Relaxed crystal structures

LaPr3PdCu3 (Pmm2), relaxed in r2SCAN:
{"group": "Pmm2", "cell": {"a": 3.953, "b": 4.593, "c": 10.842}, "sites": [["La", "1a", 0, 0, 0], ["Pr", "1b", 0, 0.5, 0.2785], ["Pr", "1c", 0.5, 0, 0.4978], ["Pr", "1d", 0.5, 0.5, 0.7734], ["Pd", "1a", 0, 0, 0.7101], ["Cu", "1b", 0, 0.5, 0.5662], ["Cu", "1c", 0.5, 0, 0.2037], ["Cu", "1d", 0.5, 0.5, 0.0722]]}

LaRhCu (Pnma), relaxed in r2SCAN:
{"group": "Pnma", "cell": {"a": 7.114, "b": 4.005, "c": 8.23}, "sites": [["La", "4c", 0.0411, 0.25, 0.6859], ["Cu", "4c", 0.1146, 0.25, 0.0534], ["Rh", "4c", 0.2499, 0.25, 0.3784]]}

LaCuZn (Imma), relaxed in r2SCAN:
{"group": "Imma", "cell": {"a": 5.638, "b": 5.366, "c": 7.782}, "sites": [["La", "4e", 0, 0.25, 0.6212], ["Zn", "4a", 0, 0, 0], ["Cu", "4c", 0.25, 0.25, 0.25]]}
